Relaxed point defects in Tl2SnAs2S6 (P-3)

Each is one defect in a periodic cell, named by the atoms that it adds and removes. Nearby atoms may have rearranged, and its site needn't be the most stable one. Unless it was free, the lattice is the bulk crystal's, which may come from another functional.

Tl in place of one As atom (As9S30Sn5Tl11, charge -1, atomic moments summing to 0.6 μB), loosely relaxed in r2SCAN+rVV10:
55
Lattice="-3.3424 -5.7893 7.1502 -10.0273 5.7893 0 -10.0273 -5.7893 -7.1502" pbc="T T T"
As -13.403 -3.84 -6.604
S -8.521 -4.539 -5.58
S -11.877 -5.13 -5.535
S -15.219 -4.552 -5.472
S -19.595 -1.97 -5.542
S -13.087 -1.924 -5.417
Tl -16.543 -1.866 -4.379
Tl -10.055 -1.985 -4.293
Tl -19.847 -3.894 -2.804
Tl -13.289 -3.775 -2.723
Tl -7.053 -3.849 -2.729
S -7.991 -1.074 -1.861
S -10.364 -4.051 -1.754
S -11.729 -0.52 -1.801
S -16.925 -3.889 -1.651
S -18.284 -0.841 -1.673
S -11.559 -7.352 -1.576
S -18.202 -6.927 -1.632
S -14.946 -1.24 -1.623
S -4.563 -0.401 -1.552
S -14.807 -6.468 -1.549
S -14.048 2.091 -1.549
As -13.429 -7.889 -0.472
As -16.743 -1.97 -0.503
Tl -10.013 -1.851 -0.371
As -3.31 -1.89 -0.436
Sn -10.082 -5.845 -0.075
Sn -6.628 0.007 -0.106
Sn -13.398 0.076 -0.077
Sn -16.671 -5.759 0.075
As -6.71 -3.946 0.505
As -20.017 -3.841 0.521
As -13.369 -3.808 0.49
As -10.004 1.926 0.464
S -6.322 -1.967 1.529
S -11.936 -5.176 1.556
S -8.549 -4.596 1.647
S -12.917 -1.897 1.591
S -8.552 0.578 1.552
S -11.867 1.329 1.584
S -9.771 -7.725 1.682
S -5.21 -5.153 1.668
S -18.509 -5.026 1.717
S -15.189 -4.412 1.669
Tl -16.849 -1.91 2.848
Tl -3.346 -1.9 2.824
Tl -9.992 -1.997 2.865
Tl -6.729 -3.656 4.316
Tl -13.259 -4.109 4.351
S -3.854 -3.952 5.46
S -10.306 -3.736 5.523
S -14.786 -1.522 5.543
S -11.483 -0.6 5.459
As -10.003 -1.814 6.636
Sn -13.382 -0.061 7.099

As in place of one S atom (As11S29Sn5Tl10, charge -1), relaxed in r2SCAN+rVV10:
55
Lattice="-3.3424 -5.7893 7.1502 -10.0273 5.7893 0 -10.0273 -5.7893 -7.1502" pbc="T T T"
As -13.392 -3.866 -6.612
S -8.523 -4.496 -5.564
S -11.879 -5.108 -5.504
S -15.198 -4.551 -5.465
S -19.709 -1.913 -5.467
S -13.087 -1.941 -5.476
Tl -16.647 -1.907 -4.386
Tl -10.078 -1.863 -4.432
Tl -19.972 -3.93 -2.738
Tl -13.317 -3.898 -2.734
Tl -7.037 -3.849 -2.729
As -10.286 -3.905 -1.937
S -11.541 -7.21 -1.653
S -18.243 -6.945 -1.673
S -16.95 -3.889 -1.674
S -14.813 -1.297 -1.65
S -8.197 -1.127 -1.656
S -14.843 -6.484 -1.617
S -18.159 -0.777 -1.647
S -11.51 -0.578 -1.639
S -4.808 -0.647 -1.611
S -13.829 1.944 -1.615
As -10.027 -1.93 -0.598
As -13.382 -7.812 -0.535
As -16.64 -1.979 -0.533
As -3.367 -1.959 -0.489
Sn -10.038 -5.736 -0.064
Sn -16.698 -5.783 0.021
Sn -13.364 0.02 0.006
Sn -6.675 0.018 0.013
Sn -10.049 5.765 -0.019
As -13.358 -3.856 0.544
As -20.029 -3.828 0.505
As -6.718 -3.885 0.558
As -10.005 1.95 0.558
S -9.718 -7.688 1.617
S -11.878 -5.115 1.658
S -5.195 -5.126 1.664
S -18.538 -5.049 1.667
S -8.499 -4.596 1.727
S -15.184 -4.545 1.686
S -13.026 -1.93 1.668
S -6.377 -1.947 1.664
S -8.485 0.744 1.693
S -11.836 1.264 1.679
Tl -9.971 -1.924 2.625
Tl -16.786 -1.961 2.763
Tl -3.331 -1.944 2.793
Tl -13.263 -3.848 4.405
Tl -6.808 -3.802 4.393
S -3.793 -3.914 5.47
S -10.271 -3.815 5.488
S -14.886 -1.356 5.529
S -11.562 -0.705 5.46
As -10.024 -1.885 6.598

As in place of one Tl atom (As11S30Sn5Tl9, charge +2), loosely relaxed in r2SCAN+rVV10:
55
Lattice="-3.3424 -5.7893 7.1502 -10.0273 5.7893 0 -10.0273 -5.7893 -7.1502" pbc="T T T"
As -13.291 -3.929 -6.692
S -15.13 -4.448 -5.553
S -12.718 -1.978 -5.572
S -11.89 -5.187 -5.482
S -8.701 -4.072 -5.545
S -19.77 -1.918 -5.383
Tl -16.793 -2.125 -4.283
Tl -20.077 -3.889 -2.769
Tl -13.256 -3.773 -2.816
Tl -6.709 -3.731 -2.735
S -11.47 -7.091 -1.65
S -8.257 -1.188 -1.675
S -11.573 -0.781 -1.699
S -4.813 -0.707 -1.67
S -18.177 -0.646 -1.652
S -13.683 1.903 -1.672
S -14.898 -6.331 -1.643
S -14.881 -1.322 -1.629
S -18.207 -7.103 -1.526
S -10.396 -3.861 -1.541
S -17.149 -3.846 -1.544
As -13.405 -7.691 -0.836
As -3.327 -1.978 -0.542
As -16.715 -1.893 -0.473
As -10.041 -1.889 -0.499
Sn -9.904 -5.765 0.039
Sn -13.347 -0.048 -0.018
Sn -6.664 0.008 -0.048
Sn -16.837 -5.743 0.104
Sn -0.053 -0.068 0.051
As -13.546 -3.94 0.518
As -6.671 -3.82 0.544
As -20.024 -3.731 0.515
As -9.95 1.942 0.576
S -12.091 -5.493 1.582
As -13.352 -7.689 1.679
S -9.498 -7.674 1.68
S -18.79 -5.2 1.712
S -5.124 -5.047 1.665
S -8.523 -4.455 1.715
S -13.011 -2.096 1.666
S -6.326 -1.896 1.656
S -8.383 0.799 1.705
S -11.742 1.094 1.671
S -15.327 -4.547 1.753
Tl -3.326 -2.113 2.668
Tl -16.544 -1.841 2.83
Tl -10.006 -1.709 2.786
Tl -6.811 -3.848 4.34
Tl -13.357 -4.065 4.426
S -3.779 -3.886 5.49
S -10.335 -3.822 5.456
S -14.829 -1.322 5.514
S -11.455 -0.574 5.696
As -10.025 -1.999 6.732

As in place of one Tl atom (As11S30Sn5Tl9, charge +1, atomic moments summing to 0.6 μB), loosely relaxed in r2SCAN+rVV10:
55
Lattice="-3.3424 -5.7893 7.1502 -10.0273 5.7893 0 -10.0273 -5.7893 -7.1502" pbc="T T T"
As -13.366 -3.852 -6.65
S -11.957 -5.225 -5.563
S -12.813 -1.957 -5.552
S -15.173 -4.506 -5.465
S -19.717 -1.925 -5.5
S -8.616 -4.494 -5.421
Tl -16.722 -2.066 -4.286
Tl -13.138 -3.815 -2.848
Tl -20.209 -3.738 -2.814
Tl -6.82 -3.751 -2.662
S -10.174 -3.758 -1.768
S -11.594 -6.937 -1.732
S -14.926 -6.3 -1.723
S -8.247 -1.053 -1.692
S -18.203 -0.691 -1.697
S -11.612 -0.745 -1.701
S -4.84 -0.7 -1.598
S -13.799 1.867 -1.646
S -17.284 -3.862 -1.538
S -14.892 -1.481 -1.469
As -13.435 -7.624 -0.626
As -10.02 -1.846 -0.579
As -3.363 -2.02 -0.511
As -16.829 -1.964 -0.437
Sn -10.004 -5.658 -0.158
Sn -16.722 -5.813 0.03
Sn -13.363 -0.045 0.025
Sn -6.687 0.033 0.036
Sn -0.089 -0.035 -0.029
As -20.122 -4.089 0.512
As -13.454 -3.834 0.504
As -9.993 1.928 0.53
As -6.67 -3.899 0.571
S -9.981 -7.744 1.613
S -11.844 -5.166 1.638
S -8.495 -4.68 1.649
S -15.277 -4.421 1.644
S -11.84 1.251 1.635
S -18.634 -5.18 1.725
S -5.151 -5.103 1.718
S -12.936 -2.005 1.691
S -6.482 -1.957 1.694
S -8.491 0.751 1.722
As -12.233 -7.63 1.98
Tl -3.475 -1.979 2.733
Tl -9.875 -1.902 2.762
Tl -16.746 -1.825 2.859
Tl -13.336 -4.071 4.384
Tl -6.737 -3.865 4.432
S -10.342 -3.815 5.516
S -3.682 -3.837 5.479
S -14.886 -1.39 5.482
S -8.186 -1.286 5.547
S -11.451 -0.575 5.63
As -9.999 -1.948 6.701

As in place of one Sn atom (As11S30Sn4Tl10, charge +1), relaxed in r2SCAN+rVV10:
55
Lattice="-3.3424 -5.7893 7.1502 -10.0273 5.7893 0 -10.0273 -5.7893 -7.1502" pbc="T T T"
As -13.312 -3.877 -6.645
S -11.79 -5.179 -5.591
S -8.608 -4.548 -5.615
S -19.671 -1.832 -5.604
S -13.031 -1.977 -5.476
Tl -16.646 -2.084 -4.413
Tl -9.988 -1.921 -4.377
Tl -13.419 -3.894 -2.699
Tl -6.666 -3.948 -2.733
Tl -19.985 -3.85 -2.744
S -8.18 -1.256 -1.69
S -14.894 -1.181 -1.689
S -18.253 -0.752 -1.66
S -11.512 -0.697 -1.67
S -4.789 -0.638 -1.668
S -13.617 1.995 -1.677
S -11.584 -7.092 -1.64
S -14.935 -6.625 -1.635
S -16.951 -3.866 -1.648
S -10.35 -3.871 -1.647
As -13.384 -7.787 -0.487
As -16.69 -1.921 -0.544
As -10.004 -1.934 -0.549
As -3.33 -1.89 -0.505
Sn -16.724 -5.804 0.035
Sn -10.048 -5.824 0.009
Sn -13.343 0.026 -0.017
Sn -6.671 0.009 -0.041
As -0.001 -0.002 -0.002
As -20.067 -3.907 0.499
As -13.387 -3.86 0.541
As -6.704 -3.878 0.538
As -10.009 1.992 0.479
S -13.037 -1.925 1.639
S -6.446 -1.931 1.64
S -8.46 0.829 1.629
S -5.062 1.137 1.645
S -11.81 1.298 1.632
S -9.779 -7.791 1.67
S -18.605 -5.156 1.663
S -11.881 -5.1 1.66
S -5.139 -5.044 1.652
S -8.498 -4.62 1.684
S -15.214 -4.536 1.679
Tl -3.414 -1.951 2.737
Tl -9.969 -1.905 2.691
Tl -16.733 -1.846 2.727
Tl -13.404 -3.876 4.368
Tl -6.746 -3.71 4.406
S -10.363 -3.818 5.47
S -8.303 -1.145 5.498
S -3.724 -3.964 5.596
S -14.785 -1.25 5.613
S -11.605 -0.619 5.585
As -10.082 -1.917 6.638

Sn in place of one S atom (As10S29Sn6Tl10, charge -2), relaxed in r2SCAN+rVV10:
55
Lattice="-3.3424 -5.7893 7.1502 -10.0273 5.7893 0 -10.0273 -5.7893 -7.1502" pbc="T T T"
Sn -10.07 -5.785 -7.08
As -13.459 -3.922 -6.636
S -11.991 -5.169 -5.475
S -15.27 -4.533 -5.484
S -8.515 -4.419 -5.542
S -13.13 -1.971 -5.536
S -19.741 -1.895 -5.372
Tl -16.665 -1.883 -4.392
Tl -10.21 -1.544 -4.416
Tl -13.439 -3.96 -2.769
Tl -6.784 -3.836 -2.779
Tl -19.942 -4.04 -2.733
Sn -10.321 -4.029 -2.321
S -18.306 -6.845 -1.712
S -16.916 -3.873 -1.681
S -14.683 -1.332 -1.714
S -13.743 1.936 -1.652
S -11.557 -7.35 -1.633
S -14.833 -6.471 -1.639
S -8.186 -1.312 -1.59
S -18.028 -0.711 -1.647
S -4.818 -0.695 -1.637
S -11.405 -0.426 -1.569
As -16.523 -1.959 -0.575
As -10.095 -1.981 -0.599
As -13.415 -7.831 -0.511
As -3.386 -1.976 -0.481
Sn -16.701 -5.786 -0.006
Sn -10.024 -5.749 -0.045
Sn -13.349 0.035 -0.007
Sn -6.7 -0.009 -0.006
As -20.013 -3.816 0.483
As -13.319 -3.904 0.594
As -6.723 -3.846 0.578
As -10.022 1.986 0.609
S -9.592 -7.674 1.579
S -5.177 -5.093 1.65
S -18.536 -5.046 1.649
S -15.153 -4.664 1.717
S -13.124 -1.931 1.67
S -6.374 -1.93 1.711
S -8.51 0.753 1.696
S -11.839 1.234 1.716
S -11.811 -5.041 1.788
S -8.469 -4.581 1.771
Tl -10.027 -1.928 2.545
Tl -16.637 -1.952 2.729
Tl -3.353 -2.064 2.847
Tl -6.945 -3.752 4.394
Tl -13.208 -3.674 4.462
S -10.241 -3.822 5.431
S -11.636 -0.74 5.485
S -3.954 -3.929 5.555
S -14.892 -1.339 5.6
As -10.046 -1.896 6.563

Sn in place of one S atom (As10S29Sn6Tl10, charge -1, atomic moments summing to 0.5 μB), relaxed in r2SCAN+rVV10:
55
Lattice="-3.3424 -5.7893 7.1502 -10.0273 5.7893 0 -10.0273 -5.7893 -7.1502" pbc="T T T"
Sn -10.063 -5.802 -7.103
As -13.431 -3.904 -6.625
S -8.523 -4.423 -5.563
S -11.952 -5.162 -5.485
S -15.241 -4.536 -5.465
S -13.134 -1.968 -5.497
S -19.718 -1.905 -5.402
Tl -16.677 -1.88 -4.393
Tl -10.189 -1.543 -4.45
Tl -6.732 -3.831 -2.782
Tl -19.953 -4.016 -2.738
Tl -13.557 -3.961 -2.739
Sn -10.369 -4.019 -2.303
S -18.31 -6.874 -1.692
S -16.904 -3.879 -1.678
S -14.723 -1.301 -1.702
S -18.061 -0.733 -1.661
S -13.789 1.947 -1.651
S -11.576 -7.33 -1.622
S -14.883 -6.533 -1.635
S -8.163 -1.255 -1.618
S -4.818 -0.66 -1.624
S -11.449 -0.49 -1.613
As -16.557 -1.951 -0.566
As -10.044 -1.93 -0.599
As -13.428 -7.857 -0.515
As -3.392 -1.963 -0.479
Sn -16.711 -5.796 0.007
Sn -10.015 -5.77 -0.033
Sn -13.345 0.038 -0.009
Sn -6.688 -0.005 0.018
As -20.016 -3.825 0.477
As -13.324 -3.886 0.602
As -6.71 -3.849 0.569
As -10.002 1.974 0.583
S -9.604 -7.692 1.588
S -5.165 -5.091 1.646
S -18.537 -5.05 1.659
S -15.158 -4.634 1.706
S -13.106 -1.919 1.671
S -6.356 -1.927 1.698
S -8.5 0.732 1.691
S -11.827 1.254 1.694
S -11.809 -5.027 1.779
S -8.457 -4.575 1.76
Tl -10.019 -1.944 2.573
Tl -16.629 -1.929 2.74
Tl -3.337 -2.044 2.841
Tl -6.912 -3.753 4.398
Tl -13.215 -3.715 4.456
S -3.92 -3.963 5.533
S -10.238 -3.826 5.47
S -11.621 -0.736 5.484
S -14.894 -1.362 5.59
As -10.049 -1.894 6.591

Sn in place of one Tl atom (As10S30Sn6Tl9, charge +1), loosely relaxed in r2SCAN+rVV10:
55
Lattice="-3.3424 -5.7893 7.1502 -10.0273 5.7893 0 -10.0273 -5.7893 -7.1502" pbc="T T T"
Sn -10.018 -5.762 -7.026
As -13.354 -3.932 -6.598
S -15.205 -4.562 -5.515
S -8.571 -4.331 -5.472
S -13.115 -1.955 -5.456
S -11.887 -5.11 -5.395
S -19.777 -1.924 -5.384
Tl -16.723 -2.001 -4.394
Tl -6.747 -3.832 -2.792
Tl -20.048 -3.879 -2.697
Tl -13.46 -3.923 -2.74
S -14.971 -6.505 -1.653
S -14.893 -1.216 -1.72
S -8.212 -1.249 -1.729
S -18.236 -0.679 -1.668
S -11.515 -0.644 -1.739
S -4.817 -0.645 -1.682
S -13.702 1.992 -1.688
S -11.588 -7.021 -1.557
S -17.011 -3.824 -1.602
S -10.455 -3.834 -1.61
S -13.767 -9.619 -1.534
As -10.033 -1.879 -0.577
As -13.45 -7.666 -0.511
As -16.69 -1.861 -0.534
As -3.357 -1.897 -0.522
Sn -13.381 0.036 -0.078
Sn -6.699 -0.01 -0.063
Sn -16.833 -5.803 -0.01
Sn -9.973 -5.755 0.032
As -6.675 -3.843 0.498
As -13.291 -3.913 0.553
As -20.067 -3.795 0.55
As -10.002 1.972 0.565
S -5.166 -5.09 1.619
S -13.099 -1.959 1.599
S -6.319 -1.922 1.608
S -8.475 0.734 1.646
S -11.821 1.177 1.632
S -9.577 -7.689 1.667
S -18.595 -5.101 1.672
S -15.066 -4.835 1.729
S -8.5 -4.467 1.664
S -11.833 -5.127 1.76
Sn -13.823 -7.169 2.443
Tl -3.308 -2.032 2.742
Tl -10.046 -1.827 2.699
Tl -16.594 -1.93 2.774
Tl -6.715 -3.794 4.383
Tl -13.325 -3.672 4.486
S -10.336 -3.838 5.441
S -8.268 -1.225 5.476
S -14.879 -1.185 5.564
S -11.578 -0.678 5.571
As -10.059 -1.954 6.629

Sn in place of one As atom (As9S30Sn6Tl10, charge +1), loosely relaxed in r2SCAN+rVV10:
55
Lattice="-3.3424 -5.7893 7.1502 -10.0273 5.7893 0 -10.0273 -5.7893 -7.1502" pbc="T T T"
As -13.387 -3.793 -6.614
S -11.893 -5.116 -5.482
S -8.468 -4.529 -5.505
S -15.282 -4.433 -5.512
S -13.034 -1.902 -5.397
Tl -10.086 -2.051 -4.278
Tl -16.606 -1.753 -4.301
Tl -13.549 -3.917 -2.858
Tl -6.792 -3.922 -2.866
Tl -19.899 -3.933 -2.827
S -16.975 -3.877 -1.671
S -10.627 -3.944 -1.683
S -7.988 -1.381 -1.706
S -11.503 -0.383 -1.659
S -11.512 -7.324 -1.611
S -14.819 -6.514 -1.555
S -14.862 -1.312 -1.602
S -18.191 -0.682 -1.614
S -4.627 -0.42 -1.611
S -13.954 2.072 -1.567
S -18.191 -7.113 -1.511
As -13.374 -7.878 -0.461
As -16.711 -1.971 -0.474
Sn -10.021 -1.914 -0.424
As -3.324 -1.846 -0.443
Sn -10.096 -5.833 -0.087
Sn -6.614 -0.027 -0.072
Sn -13.42 0.083 -0.056
Sn -16.653 -5.759 0.064
Sn -10.029 5.732 0.05
As -13.284 -3.948 0.352
As -6.622 -3.787 0.366
As -10.2 1.887 0.397
As -19.989 -3.799 0.537
S -8.755 -3.98 1.285
S -12.471 -1.998 1.3
S -8.906 0.167 1.305
S -11.972 -5.307 1.543
S -6.13 -1.931 1.541
S -5.403 -5.242 1.606
S -15.139 -4.288 1.585
S -12.01 1.345 1.637
S -9.58 3.684 1.646
S -9.687 -7.658 1.698
S -18.461 -5 1.708
Tl -16.846 -1.986 2.891
Tl -3.236 -1.875 2.874
Tl -10.029 -1.959 3.271
Tl -13.368 -3.85 4.177
Tl -6.578 -3.717 4.284
S -3.76 -3.959 5.501
S -14.793 -1.424 5.57
S -11.431 -0.565 5.628
S -10.561 -3.792 5.673
As -10.026 -1.89 6.792

Sn in place of one As atom (As9S30Sn6Tl10, charge -1), loosely relaxed in r2SCAN+rVV10:
55
Lattice="-3.3424 -5.7893 7.1502 -10.0273 5.7893 0 -10.0273 -5.7893 -7.1502" pbc="T T T"
As -13.384 -3.861 -6.612
S -11.887 -5.146 -5.52
S -15.19 -4.558 -5.478
S -8.543 -4.509 -5.537
S -19.674 -1.934 -5.485
S -13.054 -1.948 -5.448
Tl -16.629 -1.963 -4.394
Tl -10.014 -1.893 -4.369
Tl -19.949 -3.905 -2.761
Tl -13.244 -3.776 -2.711
Tl -6.966 -3.824 -2.737
S -10.237 -3.983 -1.784
S -8.117 -1.062 -1.794
S -11.707 -0.695 -1.78
S -14.937 -1.256 -1.653
S -18.248 -0.798 -1.686
S -11.565 -7.205 -1.626
S -18.22 -6.943 -1.649
S -14.842 -6.461 -1.6
S -16.989 -3.883 -1.633
S -4.666 -0.512 -1.593
S -13.908 2.018 -1.623
As -13.412 -7.805 -0.506
As -16.732 -1.954 -0.516
As -3.325 -1.926 -0.478
Sn -10.018 -1.911 -0.401
Sn -10.044 -5.813 -0.074
Sn -13.389 0.035 -0.072
Sn -6.654 0.022 -0.068
Sn -10.041 5.753 -0.017
Sn -16.698 -5.786 0.055
As -20.047 -3.861 0.526
As -6.704 -3.906 0.518
As -13.399 -3.799 0.535
As -9.958 1.937 0.527
S -9.725 -7.727 1.644
S -11.86 -5.062 1.589
S -6.385 -1.943 1.577
S -11.818 1.247 1.592
S -18.56 -5.092 1.69
S -5.164 -5.077 1.655
S -8.494 -4.633 1.668
S -15.194 -4.516 1.69
S -13.102 -1.894 1.674
S -8.461 0.715 1.665
Tl -10.041 -1.953 2.744
Tl -3.356 -1.976 2.771
Tl -16.733 -1.869 2.784
Tl -13.293 -4.081 4.413
Tl -6.753 -3.691 4.36
S -3.792 -3.911 5.483
S -10.289 -3.777 5.489
S -14.809 -1.442 5.539
S -11.519 -0.641 5.486
As -10.011 -1.863 6.615

As in place of one Sn atom (As21S60Sn9Tl20, charge -1), relaxed in r2SCAN+rVV10:
110
Lattice="10.0273 -5.7893 -7.1502 6.6849 11.5785 -7.1502 13.3697 0 7.1502" pbc="T T T"
S 14.891 6.524 -12.618
Tl 16.731 1.978 -9.924
Tl 13.409 7.678 -9.922
S 11.86 -1.219 -8.83
S 15.225 -0.675 -8.8
S 13.07 1.943 -8.811
S 19.749 1.938 -8.811
S 15.193 4.566 -8.815
S 21.876 4.559 -8.821
S 11.867 5.089 -8.814
S 18.543 5.082 -8.804
S 25.228 5.099 -8.808
S 9.719 7.718 -8.809
S 16.411 7.733 -8.8
As 10.041 -1.94 -7.699
As 13.376 3.864 -7.688
As 20.069 3.86 -7.686
As 10.025 9.658 -7.694
Sn 13.372 0.004 -7.15
As 6.696 11.572 -7.151
Sn 10.033 5.788 -7.149
Sn 16.711 5.794 -7.14
Sn 23.396 5.79 -7.144
As 13.349 -3.875 -6.606
As 10.024 1.921 -6.619
As 16.702 1.929 -6.624
As 23.391 1.926 -6.615
As 13.362 7.718 -6.623
As 20.044 7.705 -6.62
S 11.565 -4.585 -5.471
S 13.696 -1.933 -5.496
S 11.524 0.681 -5.492
S 18.206 0.688 -5.502
S 21.567 1.247 -5.481
S 8.195 1.256 -5.492
S 14.884 1.254 -5.486
S 10.354 3.842 -5.496
S 17.03 3.849 -5.493
S 23.716 3.847 -5.49
S 8.188 6.464 -5.494
S 14.866 6.479 -5.492
S 21.549 6.477 -5.492
S 11.543 7.038 -5.486
S 18.229 7.027 -5.476
S 24.899 7.041 -5.481
S 6.966 9.632 -5.485
S 13.7 9.637 -5.501
Tl 10.023 -2.005 -4.438
Tl 16.712 -1.949 -4.4
Tl 6.649 3.872 -4.406
Tl 13.357 3.869 -4.401
Tl 20.052 3.888 -4.398
Tl 26.784 3.929 -4.438
Tl 9.948 9.679 -4.436
Tl 16.742 9.682 -4.378
Tl 13.338 -3.887 -2.769
Tl 10.031 1.895 -2.752
Tl 20.147 -3.891 -2.707
Tl 3.299 1.873 -2.713
Tl 16.731 1.92 -2.748
Tl 23.434 1.912 -2.744
Tl 13.375 7.736 -2.748
Tl 20.054 7.783 -2.715
S 23.132 -3.843 -1.675
S 18.541 -1.251 -1.663
S 5.182 -1.244 -1.666
S 11.853 -1.235 -1.674
S 8.532 -0.691 -1.658
S 15.218 -0.69 -1.659
S 21.893 -0.68 -1.656
S 6.368 1.944 -1.657
S 13.053 1.941 -1.657
S 19.734 1.944 -1.658
S 8.519 4.543 -1.666
S 15.201 4.534 -1.662
S 21.89 4.533 -1.658
S 18.559 5.103 -1.657
S 16.386 7.724 -1.653
S 18.52 10.37 -1.686
S 16.379 -3.848 -1.648
S 11.879 5.102 -1.646
As 10.04 -1.916 -0.529
As 16.721 -1.929 -0.527
As 6.695 3.865 -0.533
As 13.383 3.859 -0.524
As 20.061 3.865 -0.532
As 16.739 9.666 -0.544
Sn 6.691 0.001 -0.003
Sn 13.372 -0.004 -0.01
Sn 20.052 0 -0.001
Sn 10.029 5.789 0.001
Sn 16.712 5.786 0.002
As 10.016 1.931 0.539
As 16.709 1.928 0.538
As 20.046 7.725 0.544
As 20.064 -3.869 0.553
S 13.674 -1.944 1.65
S 20.362 -1.924 1.666
S 4.859 0.696 1.66
S 11.542 0.708 1.656
S 18.219 0.704 1.663
S 8.21 1.23 1.673
S 14.891 1.225 1.664
S 17.014 3.849 1.663
S 10.335 3.852 1.663
S 14.86 6.465 1.652
S 18.223 7.016 1.675
Tl 16.681 -1.887 2.77
Tl 13.348 3.81 2.776
S 15.194 -0.726 5.485
